Relaxed structures: P-6m2 MoP(0001) on R-3c Al2O3(0001)

9 cells of MoP(0001) on 4 of Al2O3(0001), with [2-1-10] along [1-210]; the film is strained by −2.0% and −2.0% in the plane and +1.3% along its normal. The learned potential PET-MAD placed the film on the substrate, for up to three pairs of terminations. DFT then relaxed up to 6 Å on each side of the interface, with the rest of the substrate held and the rest of the film rigid, and the same atoms of each slab alone.

The interface (64 Al, 36 Mo, 96 O and 36 P atoms), relaxed in r2SCAN+rVV10:
232
Lattice="9.4981 0 0 -4.7491 8.2256 0 0 0 43.2" pbc="T T F"
Al 0.001 2.742 7.095
Al 4.75 2.742 7.095
Al -2.374 6.855 7.095
Al 2.375 6.855 7.095
O 3.249 0.062 7.287
O 7.998 0.062 7.287
O 0.804 1.268 7.288
O 5.553 1.268 7.288
O 3.071 2.781 7.287
O 7.82 2.781 7.287
O 0.875 4.175 7.287
O 5.624 4.175 7.287
O -1.571 5.381 7.288
O 3.178 5.381 7.288
O 0.697 6.894 7.287
O 5.446 6.894 7.287
Al 2.375 1.37 8.17
Al 7.124 1.37 8.17
Al 0 5.483 8.17
Al 4.749 5.483 8.17
Al 0 0 8.433
Al 4.749 0 8.433
Al -2.374 4.112 8.433
Al 2.375 4.112 8.433
O 1.637 0.089 9.434
O 6.386 0.089 9.434
O 3.853 1.371 9.435
O 8.602 1.371 9.435
O 1.634 2.649 9.434
O 6.383 2.649 9.434
O -0.737 4.202 9.434
O 4.012 4.202 9.434
O 1.478 5.484 9.435
O 6.227 5.484 9.435
O -0.74 6.762 9.434
O 4.009 6.762 9.434
Al 0 2.741 10.309
Al 4.749 2.741 10.309
Al -2.375 6.854 10.309
Al 2.375 6.854 10.309
Al 2.374 1.371 10.766
Al 7.123 1.371 10.766
Al 0 5.484 10.766
Al 4.749 5.484 10.766
O 0.727 1.482 11.611
O 5.476 1.482 11.611
O -1.454 2.742 11.611
O 3.295 2.742 11.611
O 0.727 4.001 11.611
O 5.476 4.001 11.611
O -1.647 5.595 11.611
O 3.102 5.595 11.611
O -3.829 6.855 11.611
O 0.92 6.855 11.611
O -1.647 8.114 11.611
O 3.102 8.114 11.611
Al 0 0 12.449
Al 4.749 0 12.449
Al -2.375 4.113 12.449
Al 2.375 4.113 12.449
Al 0 2.742 12.932
Al 4.749 2.742 12.932
Al -2.375 6.855 12.932
Al 2.374 6.855 12.932
O 1.454 0 13.77
O 6.203 0 13.77
O -0.727 1.26 13.77
O 4.022 1.26 13.77
O 1.647 2.853 13.77
O 6.396 2.853 13.77
O -0.92 4.113 13.77
O 3.829 4.113 13.77
O -3.102 5.372 13.77
O 1.647 5.372 13.77
O -0.727 6.966 13.77
O 4.022 6.966 13.77
Al 2.374 1.371 14.608
Al 7.124 1.371 14.608
Al 0 5.484 14.608
Al 4.749 5.484 14.608
Al 0 0 15.091
Al 4.749 0 15.091
Al -2.375 4.113 15.091
Al 2.375 4.113 15.091
O 3.102 0.111 15.929
O 7.851 0.111 15.929
O 0.92 1.371 15.929
O 5.669 1.371 15.929
O 3.102 2.631 15.929
O 7.851 2.631 15.929
O 0.727 4.224 15.929
O 5.476 4.224 15.929
O -1.454 5.484 15.929
O 3.295 5.484 15.929
O 0.727 6.743 15.929
O 5.476 6.743 15.929
Al 0 2.742 16.767
Al 4.749 2.742 16.767
Al -2.375 6.855 16.767
Al 2.374 6.855 16.767
Al 2.374 1.371 17.249
Al 7.124 1.371 17.249
Al 0 5.484 17.249
Al 4.749 5.484 17.249
O -0.727 1.482 18.087
O 4.022 1.482 18.087
O 1.454 2.742 18.087
O 6.203 2.742 18.087
O -0.727 4.001 18.087
O 4.022 4.001 18.087
O -3.102 5.595 18.087
O 1.647 5.595 18.087
O -0.92 6.855 18.087
O 3.829 6.855 18.087
O -3.102 8.114 18.087
O 1.647 8.114 18.087
Al 4.749 0.001 18.91
Al 9.497 0 18.909
Al -2.374 4.112 18.91
Al 2.375 4.113 18.962
Al 4.734 2.741 19.412
Al 0.007 2.756 19.412
Al 2.382 6.842 19.412
Al -2.374 6.854 19.393
O -1.642 5.391 20.233
O -4.008 6.953 20.232
O -1.473 8.22 20.233
O 8.014 0.01 20.25
O 0.735 1.287 20.278
O 5.498 1.28 20.251
O 3.081 2.842 20.28
O 7.857 2.824 20.25
O 0.92 4.136 20.281
O 5.643 4.107 20.278
O 3.121 5.361 20.279
O 0.745 6.946 20.279
Al 2.366 1.4 21.244
Al 7.123 1.371 21.203
Al 0.029 5.477 21.247
Al 4.728 5.462 21.245
Al -2.374 4.17 21.478
Al -4.7 8.196 21.476
Al -0.051 8.198 21.478
Al 2.374 4.114 21.626
O 3.853 1.304 22.307
O -0.798 4.235 22.309
O 4.067 6.799 22.305
O 1.618 0.131 22.412
O 6.201 5.451 22.412
O -0.699 6.759 22.414
O 6.206 0.194 22.457
O 8.602 1.164 22.455
O 1.538 2.759 22.515
O 6.562 2.753 22.454
O 3.967 4.069 22.508
O 1.619 5.518 22.511
Al 4.871 2.585 22.859
Al -0.2 2.713 22.862
Al -2.377 6.855 22.874
Al 2.452 7.043 22.864
Mo 5.616 0.439 24.823
Mo 2.306 0.515 24.844
Mo 8.693 0.533 24.824
Mo 7.079 3.15 24.825
Mo 5.527 5.86 24.847
Mo -0.712 5.984 24.843
Mo 0.99 3.17 25.005
Mo 3.908 3.395 25.003
Mo 2.24 5.789 25.005
P 3.972 1.388 26.276
P 7.125 1.374 26.309
P -0.784 4.109 26.276
P -2.375 6.862 26.264
P 3.942 6.861 26.283
P 0.776 1.326 26.379
P 5.603 4.126 26.378
P 0.758 6.901 26.376
P 2.383 4.113 26.61
Mo 2.39 0.441 28.011
Mo 5.539 0.477 28.018
Mo 8.698 0.451 28.014
Mo 7.147 3.197 28.017
Mo -0.81 5.946 28.012
Mo 5.557 5.966 28.013
Mo 0.763 3.186 28.068
Mo 4.004 3.184 28.067
Mo 2.373 5.98 28.07
P 0.799 1.354 29.627
P 3.956 1.36 29.632
P 7.128 1.375 29.628
P -0.796 4.13 29.634
P 2.38 4.114 29.637
P 5.564 4.131 29.63
P -2.369 6.858 29.622
P 0.776 6.866 29.63
P 3.976 6.862 29.629
Mo 2.381 0.46 31.248
Mo 5.546 0.46 31.248
Mo 8.713 0.46 31.248
Mo 0.797 3.202 31.248
Mo 3.963 3.202 31.248
Mo 7.13 3.202 31.248
Mo -0.786 5.944 31.248
Mo 2.381 5.944 31.248
Mo 5.546 5.944 31.248
P 0.798 1.374 32.868
P 3.964 1.374 32.868
P 7.13 1.374 32.868
P -0.785 4.116 32.868
P 2.381 4.116 32.868
P 5.547 4.116 32.868
P -2.369 6.858 32.868
P 0.798 6.858 32.868
P 3.964 6.858 32.868
Mo 2.382 0.458 34.464
Mo 5.548 0.458 34.464
Mo 8.714 0.458 34.464
Mo 0.799 3.2 34.464
Mo 3.965 3.2 34.464
Mo 7.132 3.2 34.464
Mo -0.784 5.942 34.464
Mo 2.382 5.942 34.464
Mo 5.548 5.942 34.464
P 0.799 1.374 36.092
P 3.965 1.374 36.092
P 7.131 1.374 36.092
P -0.784 4.116 36.092
P 2.382 4.116 36.092
P 5.548 4.116 36.092
P -2.367 6.858 36.092
P 0.799 6.858 36.092
P 3.965 6.858 36.092

The strained slab of P-6m2 MoP(0001) alone (36 Mo and 36 P atoms), relaxed in r2SCAN+rVV10:
72
Lattice="9.4981 0 0 -4.7491 8.2256 0 0 0 25.6" pbc="T T F"
Mo 2.372 0.464 7.221
Mo 5.538 0.464 7.222
Mo 8.704 0.464 7.222
Mo 0.789 3.206 7.222
Mo 3.955 3.206 7.222
Mo 7.121 3.206 7.221
Mo -0.794 5.948 7.222
Mo 2.372 5.948 7.222
Mo 5.538 5.948 7.222
P 0.787 1.379 8.644
P 3.953 1.379 8.644
P 7.12 1.379 8.644
P -0.796 4.12 8.644
P 2.37 4.12 8.644
P 5.537 4.12 8.644
P -2.379 6.862 8.644
P 0.787 6.862 8.644
P 3.953 6.862 8.644
Mo 2.374 0.462 10.335
Mo 5.54 0.462 10.335
Mo 8.706 0.462 10.335
Mo 0.791 3.204 10.335
Mo 3.957 3.204 10.335
Mo 7.123 3.204 10.335
Mo -0.792 5.946 10.335
Mo 2.374 5.946 10.335
Mo 5.54 5.946 10.335
P 0.793 1.375 11.93
P 3.959 1.375 11.93
P 7.125 1.375 11.93
P -0.79 4.117 11.93
P 2.376 4.117 11.93
P 5.542 4.117 11.93
P -2.373 6.859 11.93
P 0.793 6.859 11.93
P 3.959 6.859 11.93
Mo 2.379 0.46 13.553
Mo 5.545 0.46 13.553
Mo 8.711 0.46 13.553
Mo 0.796 3.202 13.553
Mo 3.962 3.202 13.553
Mo 7.128 3.202 13.553
Mo -0.787 5.944 13.553
Mo 2.379 5.944 13.553
Mo 5.545 5.944 13.553
P 0.796 1.374 15.173
P 3.962 1.374 15.173
P 7.128 1.374 15.173
P -0.787 4.115 15.173
P 2.379 4.115 15.173
P 5.545 4.115 15.173
P -2.37 6.857 15.173
P 0.796 6.857 15.173
P 3.962 6.857 15.173
Mo 2.381 0.458 16.769
Mo 5.547 0.458 16.769
Mo 8.713 0.458 16.769
Mo 0.797 3.2 16.769
Mo 3.963 3.2 16.769
Mo 7.13 3.2 16.769
Mo -0.786 5.941 16.769
Mo 2.38 5.941 16.769
Mo 5.547 5.941 16.769
P 0.797 1.374 18.396
P 3.963 1.374 18.396
P 7.129 1.374 18.396
P -0.786 4.116 18.396
P 2.38 4.116 18.396
P 5.546 4.116 18.396
P -2.369 6.857 18.396
P 0.797 6.857 18.396
P 3.963 6.857 18.396

The interface (64 Al, 36 Mo, 96 O and 36 P atoms), relaxed in r2SCAN+rVV10:
232
Lattice="9.4981 0 0 -4.7491 8.2256 0 0 0 43.2" pbc="T T F"
Al 0.001 2.742 6.888
Al 4.75 2.742 6.888
Al -2.374 6.855 6.888
Al 2.375 6.855 6.888
O 3.249 0.062 7.08
O 7.998 0.062 7.08
O 0.804 1.268 7.081
O 5.553 1.268 7.081
O 3.071 2.781 7.08
O 7.82 2.781 7.08
O 0.875 4.175 7.08
O 5.624 4.175 7.08
O -1.571 5.381 7.081
O 3.178 5.381 7.081
O 0.697 6.894 7.08
O 5.446 6.894 7.08
Al 2.375 1.37 7.963
Al 7.124 1.37 7.963
Al 0 5.483 7.963
Al 4.749 5.483 7.963
Al 0 0 8.227
Al 4.749 0 8.227
Al -2.374 4.112 8.227
Al 2.375 4.112 8.227
O 1.637 0.089 9.227
O 6.386 0.089 9.227
O 3.853 1.371 9.228
O 8.602 1.371 9.228
O 1.634 2.649 9.227
O 6.383 2.649 9.227
O -0.737 4.202 9.227
O 4.012 4.202 9.227
O 1.478 5.484 9.228
O 6.227 5.484 9.228
O -0.74 6.762 9.227
O 4.009 6.762 9.227
Al 0 2.741 10.102
Al 4.749 2.741 10.102
Al -2.375 6.854 10.102
Al 2.375 6.854 10.102
Al 2.374 1.371 10.559
Al 7.123 1.371 10.559
Al 0 5.484 10.559
Al 4.749 5.484 10.559
O 0.727 1.482 11.404
O 5.476 1.482 11.404
O -1.454 2.742 11.404
O 3.295 2.742 11.404
O 0.727 4.001 11.404
O 5.476 4.001 11.404
O -1.647 5.595 11.404
O 3.102 5.595 11.404
O -3.829 6.855 11.404
O 0.92 6.855 11.404
O -1.647 8.114 11.404
O 3.102 8.114 11.404
Al 0 0 12.242
Al 4.749 0 12.242
Al -2.375 4.113 12.242
Al 2.375 4.113 12.242
Al 0 2.742 12.725
Al 4.749 2.742 12.725
Al -2.375 6.855 12.725
Al 2.374 6.855 12.725
O 1.454 0 13.563
O 6.203 0 13.563
O -0.727 1.26 13.563
O 4.022 1.26 13.563
O 1.647 2.853 13.563
O 6.396 2.853 13.563
O -0.92 4.113 13.563
O 3.829 4.113 13.563
O -3.102 5.372 13.563
O 1.647 5.372 13.563
O -0.727 6.966 13.563
O 4.022 6.966 13.563
Al 2.374 1.371 14.401
Al 7.124 1.371 14.401
Al 0 5.484 14.401
Al 4.749 5.484 14.401
Al 0 0 14.884
Al 4.749 0 14.884
Al -2.375 4.113 14.884
Al 2.375 4.113 14.884
O 3.102 0.111 15.722
O 7.851 0.111 15.722
O 0.92 1.371 15.722
O 5.669 1.371 15.722
O 3.102 2.631 15.722
O 7.851 2.631 15.722
O 0.727 4.224 15.722
O 5.476 4.224 15.722
O -1.454 5.484 15.722
O 3.295 5.484 15.722
O 0.727 6.743 15.722
O 5.476 6.743 15.722
Al 0 2.742 16.56
Al 4.749 2.742 16.56
Al -2.375 6.855 16.56
Al 2.374 6.855 16.56
Al 2.374 1.371 17.043
Al 7.124 1.371 17.043
Al 0 5.484 17.043
Al 4.749 5.484 17.043
O -0.727 1.482 17.881
O 4.022 1.482 17.881
O 1.454 2.742 17.881
O 6.203 2.742 17.881
O -0.727 4.001 17.881
O 4.022 4.001 17.881
O -3.102 5.595 17.881
O 1.647 5.595 17.881
O -0.92 6.855 17.881
O 3.829 6.855 17.881
O -3.102 8.114 17.881
O 1.647 8.114 17.881
Al 0.004 0.001 18.714
Al 4.745 0.003 18.714
Al -2.375 4.113 18.735
Al 2.374 4.108 18.714
Al -0.004 2.746 19.202
Al 4.755 2.743 19.202
Al -2.376 6.849 19.202
Al 2.374 6.854 19.188
O 0.733 1.271 20.03
O 3.109 2.841 20.03
O 5.473 6.941 20.049
O -1.468 8.225 20.031
O 8.011 0.001 20.069
O 5.499 1.27 20.052
O 7.847 2.838 20.073
O 0.899 4.128 20.052
O 5.658 4.122 20.072
O -1.632 5.377 20.072
O 3.118 5.398 20.067
O 0.742 6.938 20.07
Al 2.375 1.371 21.015
Al 7.114 1.389 21.062
Al -0.012 5.466 21.063
Al 4.77 5.482 21.061
Al -0.006 0.01 21.296
Al 2.387 4.112 21.297
Al -0.007 8.214 21.299
Al -2.375 4.113 21.36
O 1.555 0.119 22.153
O 6.315 0.103 22.216
O 3.869 1.286 22.155
O 8.62 1.32 22.197
O 1.701 2.706 22.153
O 6.361 2.714 22.239
O -0.782 4.15 22.237
O 3.957 4.212 22.197
O 1.501 5.418 22.214
O 6.294 5.472 22.234
O -0.706 6.805 22.201
O 4.056 6.816 22.209
Al 2.376 6.854 22.434
Al 0.061 2.69 22.625
Al 4.675 2.715 22.628
Al -2.363 6.931 22.626
P 0.722 2.285 25.005
P 3.99 2.333 25.01
P 2.395 4.972 25.046
P -2.367 7.698 25.012
P 3.986 7.782 25.046
P 7.144 2.26 25.068
P -0.785 5.025 25.07
P 5.512 5.011 25.069
P 0.755 7.76 25.052
Mo 2.371 1.36 26.566
Mo 5.545 1.358 26.644
Mo 0.79 4.105 26.649
Mo 7.119 4.102 26.643
Mo 2.373 6.841 26.636
Mo 8.7 1.351 26.68
Mo 3.951 4.113 26.691
Mo -0.786 6.84 26.677
Mo 5.528 6.836 26.658
P 0.797 2.269 28.277
P 3.948 2.265 28.275
P 7.118 2.273 28.292
P -0.795 5.014 28.292
P 2.367 5.022 28.301
P 5.538 5.016 28.297
P -2.378 7.766 28.274
P 0.795 7.756 28.296
P 3.949 7.751 28.3
Mo 2.374 1.358 29.874
Mo 5.536 1.358 29.885
Mo 8.708 1.359 29.891
Mo 0.79 4.096 29.887
Mo 3.955 4.097 29.893
Mo 7.123 4.099 29.889
Mo -0.794 6.845 29.889
Mo 2.372 6.842 29.892
Mo 5.542 6.843 29.889
P 0.788 2.273 31.512
P 3.954 2.273 31.512
P 7.12 2.273 31.512
P -0.795 5.015 31.512
P 2.371 5.015 31.512
P 5.537 5.015 31.512
P -2.378 7.756 31.512
P 0.788 7.756 31.512
P 3.954 7.756 31.512
Mo 2.371 1.359 33.107
Mo 5.537 1.359 33.107
Mo 8.703 1.359 33.107
Mo 0.788 4.1 33.107
Mo 3.954 4.1 33.107
Mo 7.12 4.1 33.107
Mo -0.795 6.842 33.107
Mo 2.371 6.842 33.107
Mo 5.537 6.842 33.107
P 0.787 2.274 34.788
P 3.953 2.274 34.788
P 7.119 2.274 34.788
P -0.796 5.016 34.788
P 2.37 5.016 34.788
P 5.536 5.016 34.788
P -2.379 7.758 34.788
P 0.787 7.758 34.788
P 3.953 7.758 34.788
Mo 2.371 1.36 36.235
Mo 5.537 1.36 36.235
Mo 8.703 1.36 36.235
Mo 0.788 4.102 36.235
Mo 3.954 4.102 36.235
Mo 7.12 4.102 36.235
Mo -0.796 6.844 36.235
Mo 2.371 6.844 36.235
Mo 5.537 6.844 36.235

The strained slab of P-6m2 MoP(0001) alone (36 Mo and 36 P atoms), relaxed in r2SCAN+rVV10:
72
Lattice="9.4981 0 0 -4.7491 8.2256 0 0 0 25.6" pbc="T T F"
P 0.795 2.264 7.175
P 3.961 2.264 7.176
P 7.127 2.265 7.176
P -0.788 5.007 7.176
P 2.378 5.007 7.176
P 5.544 5.007 7.176
P -2.371 7.75 7.176
P 0.795 7.749 7.176
P 3.962 7.75 7.176
Mo 2.372 1.355 8.813
Mo 5.538 1.355 8.813
Mo 8.704 1.355 8.813
Mo 0.789 4.096 8.813
Mo 3.955 4.096 8.813
Mo 7.121 4.096 8.813
Mo -0.795 6.839 8.813
Mo 2.372 6.839 8.812
Mo 5.538 6.839 8.813
P 0.791 2.268 10.447
P 3.957 2.268 10.447
P 7.123 2.268 10.447
P -0.792 5.01 10.447
P 2.374 5.01 10.447
P 5.54 5.01 10.447
P -2.375 7.751 10.447
P 0.791 7.751 10.447
P 3.957 7.751 10.447
Mo 2.375 1.353 12.048
Mo 5.541 1.353 12.048
Mo 8.707 1.353 12.048
Mo 0.792 4.095 12.048
Mo 3.958 4.095 12.048
Mo 7.124 4.095 12.048
Mo -0.791 6.837 12.048
Mo 2.375 6.837 12.048
Mo 5.541 6.837 12.048
P 0.789 2.269 13.672
P 3.955 2.269 13.672
P 7.121 2.269 13.672
P -0.794 5.01 13.672
P 2.372 5.01 13.672
P 5.538 5.01 13.672
P -2.377 7.752 13.672
P 0.789 7.752 13.672
P 3.955 7.752 13.672
Mo 2.372 1.354 15.268
Mo 5.538 1.354 15.268
Mo 8.704 1.354 15.268
Mo 0.789 4.096 15.268
Mo 3.955 4.096 15.268
Mo 7.121 4.096 15.268
Mo -0.794 6.838 15.268
Mo 2.372 6.838 15.268
Mo 5.538 6.838 15.268
P 0.787 2.27 16.948
P 3.954 2.27 16.948
P 7.12 2.27 16.948
P -0.796 5.012 16.948
P 2.371 5.012 16.948
P 5.537 5.012 16.948
P -2.379 7.753 16.948
P 0.787 7.753 16.948
P 3.953 7.753 16.948
Mo 2.371 1.356 18.396
Mo 5.537 1.356 18.396
Mo 8.703 1.356 18.396
Mo 0.788 4.098 18.396
Mo 3.954 4.098 18.396
Mo 7.12 4.098 18.396
Mo -0.795 6.84 18.396
Mo 2.371 6.84 18.396
Mo 5.537 6.84 18.396
